Relaxed point defects in FeRhAl2 (I4/mmm)

Each is one defect in a periodic cell, named by the atoms that it adds and removes. Nearby atoms may have rearranged, and its site needn't be the most stable one. Unless it was free, the lattice is the bulk crystal's, which may come from another functional.

One Fe vacancy (Al32Fe15Rh16, net moment 2.1 μB), relaxed in r2SCAN:
63
Lattice="-8.084 0 6.3463 0 -8.084 6.3463 8.084 0 6.3463" pbc="T T T"
Rh 0 0 3.149
Rh 0 -4.042 3.173
Rh -4.042 0 3.173
Rh 4.042 0 3.173
Al -2.014 -4.027 4.746
Al 2.014 -4.027 4.746
Al -4.027 -2.014 4.746
Al 4.027 -2.014 4.746
Al 0 -6.086 4.839
Al 0 -2.018 4.751
Al -6.086 0 4.839
Al -2.018 0 4.751
Al 2.018 0 4.751
Al 6.086 0 4.839
Rh -2.066 -6.018 6.346
Rh 2.066 -6.018 6.346
Fe -4.042 -4.042 6.346
Fe 0 -4.034 6.346
Fe 4.042 -4.042 6.346
Rh -6.018 -2.066 6.346
Rh 6.018 -2.066 6.346
Rh -2.017 -2.017 6.346
Rh 2.017 -2.017 6.346
Fe -4.034 0 6.346
Fe 0 0 6.346
Fe 4.034 0 6.346
Al 0 -6.086 7.854
Al -2.014 -4.027 7.947
Al 2.014 -4.027 7.947
Al -4.027 -2.014 7.947
Al 0 -2.018 7.942
Al 4.027 -2.014 7.947
Al -6.086 0 7.854
Al -2.018 0 7.942
Al 2.018 0 7.942
Al 6.086 0 7.854
Fe -2.001 -6.083 9.487
Fe 2.001 -6.083 9.487
Rh -4.042 -4.042 9.519
Rh 0 -4.042 9.519
Rh 4.042 -4.042 9.519
Fe -6.083 -2.001 9.487
Fe 6.083 -2.001 9.487
Rh 0 0 9.544
Fe -6.083 -6.083 9.552
Fe 6.083 -6.083 9.552
Fe -2.001 -2.001 9.552
Fe 2.001 -2.001 9.552
Al -4.027 -6.07 11.092
Al 0 -6.066 11.097
Al 4.027 -6.07 11.092
Al -2.014 -4.057 11.092
Al 2.014 -4.057 11.092
Al 0 -1.998 11.185
Rh -2.017 -6.067 12.693
Rh 2.017 -6.067 12.693
Fe 0 -4.05 12.693
Al 0 -1.998 14.2
Al -4.027 -6.07 14.293
Al 0 -6.066 14.288
Al 4.027 -6.07 14.293
Al -2.014 -4.057 14.293
Al 2.014 -4.057 14.293
